Relaxed structures from a DFT study of RuCp2 adsorbed on bare MgO(100)

They can include metastable forms and reference structures, such as a clean host or a free molecule. Learned potentials proposed many of the starting structures, and made any amorphous part.

A slab (C10H10Mg48O48Ru), relaxed in r2SCAN+rVV10 with the first 32 atoms held:
117
Lattice="11.8655 0 0 0 11.8655 0 0 0 25" pbc="T T F"
O 1.464 1.476 5
O 4.431 1.476 5
O 7.397 1.476 5
O 10.364 1.476 5
Mg 2.948 2.96 5.04
Mg 5.915 2.96 5.04
Mg 8.881 2.96 5.04
Mg 11.847 2.96 5.04
O 1.464 4.442 5
O 4.431 4.442 5
O 7.397 4.442 5
O 10.364 4.442 5
Mg 2.948 5.926 5.04
Mg 5.915 5.926 5.04
Mg 8.881 5.926 5.04
Mg 11.847 5.926 5.04
O 1.464 7.408 5
O 4.431 7.408 5
O 7.397 7.408 5
O 10.364 7.408 5
Mg 2.948 8.892 5.04
Mg 5.915 8.892 5.04
Mg 8.881 8.892 5.04
Mg 11.847 8.892 5.04
O 1.464 10.375 5
O 4.431 10.375 5
O 7.397 10.375 5
O 10.364 10.375 5
Mg 2.948 11.859 5.04
Mg 5.915 11.859 5.04
Mg 8.881 11.859 5.04
Mg 11.847 11.859 5.04
Mg 1.464 1.475 7.122
Mg 4.432 1.476 7.12
Mg 7.397 1.476 7.12
Mg 10.364 1.474 7.122
O 2.948 2.96 7.119
O 5.914 2.96 7.12
O 8.881 2.96 7.12
O 11.847 2.96 7.121
Mg 1.465 4.443 7.12
Mg 4.432 4.443 7.119
Mg 7.397 4.443 7.12
Mg 10.364 4.443 7.12
O 2.948 5.926 7.121
O 5.914 5.926 7.12
O 8.881 5.926 7.121
O 11.847 5.926 7.122
Mg 1.465 7.409 7.12
Mg 4.432 7.409 7.119
Mg 7.397 7.408 7.12
Mg 10.364 7.409 7.12
O 2.948 8.891 7.119
O 5.914 8.891 7.12
O 8.881 8.891 7.119
O 11.847 8.891 7.121
Mg 1.464 10.377 7.122
Mg 4.432 10.376 7.12
Mg 7.397 10.376 7.12
Mg 10.365 10.377 7.122
O 2.948 11.858 7.121
O 5.914 11.858 7.121
O 8.88 11.858 7.121
O 11.847 11.858 7.126
O 1.466 1.48 9.239
O 4.431 1.477 9.238
O 7.397 1.477 9.238
O 10.361 1.479 9.241
Mg 2.953 2.963 9.195
Mg 5.914 2.958 9.203
Mg 8.876 2.962 9.196
Mg 11.846 2.962 9.199
O 1.465 4.442 9.243
O 4.432 4.443 9.239
O 7.397 4.443 9.24
O 10.363 4.443 9.242
Mg 2.949 5.926 9.201
Mg 5.914 5.926 9.201
Mg 8.88 5.926 9.201
Mg 11.847 5.926 9.202
O 1.465 7.409 9.242
O 4.432 7.408 9.24
O 7.397 7.408 9.239
O 10.363 7.409 9.243
Mg 2.953 8.889 9.195
Mg 5.914 8.893 9.203
Mg 8.876 8.889 9.195
Mg 11.848 8.889 9.199
O 1.467 10.372 9.241
O 4.431 10.374 9.238
O 7.397 10.374 9.238
O 10.362 10.371 9.239
Mg 2.956 11.859 9.203
Mg 5.914 11.858 9.207
Mg 8.872 11.858 9.203
Mg 11.847 11.858 9.223
H 9.998 1.296 11.634
H 1.741 1.369 11.596
H 10.086 10.483 11.598
H 1.83 10.556 11.638
C 10.006 0.66 12.509
C 1.771 0.76 12.49
C 10.055 11.094 12.49
C 1.821 11.195 12.511
Ru 11.846 11.861 13.47
C 1.744 1.22 13.842
C 10.081 10.638 13.843
C 10.001 1.083 13.873
C 1.825 10.775 13.877
H 9.965 2.103 14.22
H 1.709 2.25 14.16
H 10.117 9.608 14.164
H 1.862 9.755 14.227
C 1.777 0.077 14.698
C 10.048 11.783 14.697
H 1.771 0.094 15.777
H 10.054 11.769 15.776

A slab (C10H10Mg48O48Ru), relaxed in r2SCAN+rVV10 with the first 32 atoms held:
117
Lattice="11.8655 0 0 0 11.8655 0 0 0 25" pbc="T T F"
O 1.464 1.476 5
O 4.431 1.476 5
O 7.397 1.476 5
O 10.364 1.476 5
Mg 2.948 2.96 5.04
Mg 5.915 2.96 5.04
Mg 8.881 2.96 5.04
Mg 11.847 2.96 5.04
O 1.464 4.442 5
O 4.431 4.442 5
O 7.397 4.442 5
O 10.364 4.442 5
Mg 2.948 5.926 5.04
Mg 5.915 5.926 5.04
Mg 8.881 5.926 5.04
Mg 11.847 5.926 5.04
O 1.464 7.408 5
O 4.431 7.408 5
O 7.397 7.408 5
O 10.364 7.408 5
Mg 2.948 8.892 5.04
Mg 5.915 8.892 5.04
Mg 8.881 8.892 5.04
Mg 11.847 8.892 5.04
O 1.464 10.375 5
O 4.431 10.375 5
O 7.397 10.375 5
O 10.364 10.375 5
Mg 2.948 11.859 5.04
Mg 5.915 11.859 5.04
Mg 8.881 11.859 5.04
Mg 11.847 11.859 5.04
Mg 1.463 1.475 7.12
Mg 4.431 1.476 7.12
Mg 7.4 1.474 7.122
Mg 10.363 1.473 7.122
O 2.948 2.959 7.122
O 5.915 2.959 7.123
O 8.88 2.96 7.122
O 11.847 2.96 7.121
Mg 1.464 4.442 7.12
Mg 4.431 4.442 7.121
Mg 7.398 4.442 7.121
Mg 10.364 4.442 7.12
O 2.948 5.926 7.122
O 5.915 5.926 7.122
O 8.88 5.925 7.122
O 11.847 5.925 7.121
Mg 1.463 7.41 7.12
Mg 4.431 7.409 7.12
Mg 7.399 7.411 7.121
Mg 10.363 7.411 7.121
O 2.948 8.892 7.121
O 5.912 8.891 7.12
O 8.877 8.887 7.118
O 11.851 8.888 7.117
Mg 1.462 10.375 7.12
Mg 4.431 10.375 7.119
Mg 7.4 10.376 7.121
Mg 10.363 10.375 7.116
O 2.948 11.858 7.122
O 5.913 11.86 7.121
O 8.877 11.862 7.119
O 11.851 11.862 7.117
O 1.464 1.475 9.247
O 4.431 1.476 9.244
O 10.365 1.479 9.242
Mg 2.947 2.959 9.201
Mg 5.915 2.959 9.201
Mg 8.882 2.957 9.2
Mg 11.847 2.958 9.198
O 1.465 4.442 9.244
O 4.431 4.442 9.244
O 7.397 4.442 9.244
O 10.364 4.443 9.245
Mg 2.947 5.926 9.201
Mg 5.915 5.926 9.201
Mg 8.881 5.927 9.199
Mg 11.847 5.926 9.199
O 1.464 7.409 9.246
O 4.431 7.409 9.243
O 7.397 7.41 9.249
O 10.364 7.405 9.244
Mg 2.946 8.892 9.199
Mg 5.914 8.893 9.194
Mg 8.888 8.9 9.211
Mg 11.84 8.898 9.202
O 1.466 10.375 9.246
O 4.43 10.375 9.244
O 7.39 10.375 9.235
O 10.367 10.374 9.185
Mg 8.889 11.849 9.214
Mg 2.946 11.858 9.2
Mg 5.915 11.857 9.197
Mg 11.84 11.851 9.203
O 7.398 1.475 9.251
H 8.513 0.249 12.117
H 7.961 9.474 12.122
C 8.944 9.913 12.192
C 9.238 11.314 12.183
H 11.189 0.543 12.303
H 10.297 8.131 12.316
C 10.182 9.204 12.299
C 10.656 11.469 12.287
H 0.428 9.947 12.432
C 11.239 10.165 12.358
Ru 9.913 10.452 14.064
H 8.261 0.345 15.711
H 7.668 9.581 15.718
C 8.656 10.008 15.786
C 8.97 11.401 15.783
H 10.937 0.597 15.921
H 9.978 8.206 15.93
C 9.88 9.28 15.898
C 10.388 11.535 15.893
C 10.951 10.223 15.964
H 0.134 9.987 16.055
